Relaxed point defects in SmCo2Si2 (I4/mmm)

Each is one defect in a periodic cell, named by the atoms that it adds and removes. Nearby atoms may have rearranged, and its site needn't be the most stable one. Unless it was free, the lattice is the bulk crystal's, which may come from another functional.

One Sm vacancy (Co24Si24Sm11), relaxed in PBEsol:
59
Lattice="0 0 9.7981 -7.7315 7.7315 0 -1.9329 -9.6644 -4.8991" pbc="T T T"
Co -3.866 -5.806 -2.456
Co -5.806 -3.866 -2.456
Co -1.934 -7.74 -2.434
Co -1.933 -3.858 -2.442
Co -7.74 -1.934 -2.434
Co -3.858 -1.933 -2.442
Si -1.932 -5.8 -1.29
Si -5.8 -1.932 -1.29
Si -1.898 -1.898 -1.275
Si -5.8 1.932 -1.287
Sm -3.848 -3.848 0
Sm -7.722 0.009 0
Sm -3.855 -0.001 0
Sm -7.733 3.877 0
Sm -3.866 3.866 0
Si -1.932 -5.8 1.29
Si -5.8 -1.932 1.29
Si -1.898 -1.898 1.275
Si -5.8 1.932 1.287
Si -1.901 1.901 1.274
Si -5.831 5.831 1.274
Co -1.934 -7.74 2.434
Co -1.933 -3.858 2.442
Co -7.74 -1.934 2.434
Co -3.858 -1.933 2.442
Co -3.858 1.934 2.443
Co -5.798 3.873 2.443
Co -3.866 -5.806 2.456
Co -5.806 -3.866 2.456
Co -5.806 0 2.457
Co -1.925 0.001 2.465
Co -7.731 1.925 2.457
Co -7.731 5.807 2.465
Si -3.865 -3.865 3.612
Si -7.767 -0.035 3.624
Si -3.865 -0.001 3.609
Si 0 0 3.633
Si -7.732 3.867 3.609
Si -3.866 3.866 3.61
Sm -1.932 -5.81 4.899
Sm -5.81 -1.932 4.899
Sm -1.942 -1.942 4.899
Sm -5.816 1.915 4.899
Sm -1.942 1.942 4.899
Sm -5.789 5.789 4.899
Si -3.865 -3.865 6.186
Si -7.767 -0.035 6.174
Si -3.865 -0.001 6.189
Si 0 0 6.165
Si -7.732 3.867 6.189
Si -3.866 3.866 6.188
Co -5.806 0 7.341
Co -1.925 0.001 7.333
Co -7.731 1.925 7.341
Co -7.731 5.807 7.333
Co -3.858 1.934 7.356
Co -5.798 3.873 7.356
Si -1.901 1.901 8.524
Si -5.831 5.831 8.524

One Co vacancy (Co23Si24Sm12), relaxed in PBEsol:
59
Lattice="0 0 9.7981 -7.7315 7.7315 0 -1.9329 -9.6644 -4.8991" pbc="T T T"
Sm -1.933 -9.663 -4.881
Sm -5.779 -5.814 -4.88
Si -3.723 -7.735 -3.432
Co -3.916 -5.749 -2.45
Co -5.799 -3.866 -2.45
Co -7.682 -1.983 -2.45
Co -5.81 0.003 -2.444
Si -1.937 -9.522 -1.467
Si -1.929 -5.941 -1.467
Si -5.78 -1.937 -1.272
Si -1.927 -1.935 -1.289
Si -5.776 1.945 -1.275
Sm -3.865 -7.731 -0.018
Sm -3.851 -3.885 -0.019
Sm -7.746 -3.846 -0.019
Sm -7.733 0 -0.018
Sm -3.851 0.014 0.02
Sm -7.745 3.851 -0.02
Si -1.933 -9.648 1.27
Si -5.794 -5.797 1.281
Si -1.932 -5.815 1.27
Si -1.945 -1.955 1.275
Si -5.803 -1.934 1.281
Si -5.797 1.927 1.289
Si -5.795 5.78 1.272
Co -1.933 -7.732 2.45
Co -3.859 -5.806 2.45
Co -5.799 -3.866 2.45
Co -1.935 -3.88 2.445
Co -3.886 -1.953 2.45
Co -7.739 -1.926 2.45
Co -1.991 -0.059 2.45
Co -7.739 1.926 2.45
Co -5.805 3.859 2.45
Co -7.735 5.81 2.444
Co -5.813 -0.002 2.454
Co -3.855 1.93 2.455
Si -3.849 -7.732 3.629
Si -7.73 -3.861 3.618
Si -3.867 -3.87 3.618
Si -7.748 0.001 3.629
Si -3.888 -0.013 3.624
Si -7.737 3.868 3.61
Si -3.885 3.869 3.627
Sm -1.933 -5.8 4.917
Sm -5.818 -1.918 4.918
Sm -1.919 -1.918 4.879
Sm -5.814 1.919 4.919
Si -3.869 -3.847 6.171
Si -3.868 0.006 6.188
Si -7.719 3.888 6.174
Si -7.874 0.004 6.366
Co -1.93 -3.877 7.343
Co -3.859 -1.926 7.349
Co -1.926 0.007 7.349
Co -7.673 1.991 7.349
Co -5.779 3.886 7.349
Co -7.729 5.813 7.344
Co -3.851 1.935 7.353

One Si vacancy (Co24Si23Sm12), relaxed in PBEsol:
59
Lattice="0 0 9.7981 -7.7315 7.7315 0 -1.9329 -9.6644 -4.8991" pbc="T T T"
Co -1.934 -7.767 -2.454
Co -7.767 -1.934 -2.454
Co -3.878 -5.794 -2.445
Co -5.794 -3.878 -2.445
Si -1.93 -5.816 -1.315
Si -5.816 -1.93 -1.315
Si -1.937 -1.937 -1.264
Si -5.792 1.939 -1.273
Sm -3.865 -3.865 -0.005
Sm -7.775 -0.044 -0.039
Sm -3.861 -0.001 0.03
Sm 0 0 0.006
Sm -7.732 3.87 0.03
Sm -3.866 3.866 0.011
Si -1.939 -5.807 1.275
Si -5.807 -1.939 1.275
Si -1.934 -1.934 1.323
Si -5.806 1.926 1.287
Si -1.931 1.931 1.313
Si -5.801 5.801 1.313
Co -3.869 -5.805 2.448
Co -5.805 -3.869 2.448
Co -5.807 -0.008 2.447
Co -1.897 0.001 2.445
Co -7.74 1.925 2.447
Co -7.731 5.835 2.445
Co -1.932 -7.716 2.478
Co -1.951 -3.882 2.453
Co -3.882 -1.951 2.453
Co -7.716 -1.932 2.478
Co -3.871 1.945 2.454
Co -5.787 3.861 2.454
Si -3.872 -3.872 3.626
Si -7.728 0.004 3.635
Si -3.848 -0.003 3.584
Si -7.734 3.883 3.584
Si -3.866 3.866 3.638
Sm -1.932 -5.803 4.929
Sm -5.803 -1.932 4.929
Sm -1.889 -1.889 4.86
Sm -5.799 1.933 4.895
Sm -1.889 1.889 4.867
Sm -5.842 5.842 4.867
Si -3.859 -3.859 6.186
Si -7.731 0.001 6.223
Si -3.857 0.006 6.174
Si -7.725 3.874 6.174
Si -3.866 3.866 6.173
Si 0 0 6.275
Co -1.925 -3.858 7.346
Co -3.858 -1.925 7.346
Co -3.859 1.936 7.347
Co -5.796 3.872 7.347
Co -5.782 0.018 7.352
Co -1.949 -0.001 7.377
Co -7.713 1.95 7.352
Co -7.732 5.783 7.377
Si -1.938 1.938 8.528
Si -5.794 5.794 8.528
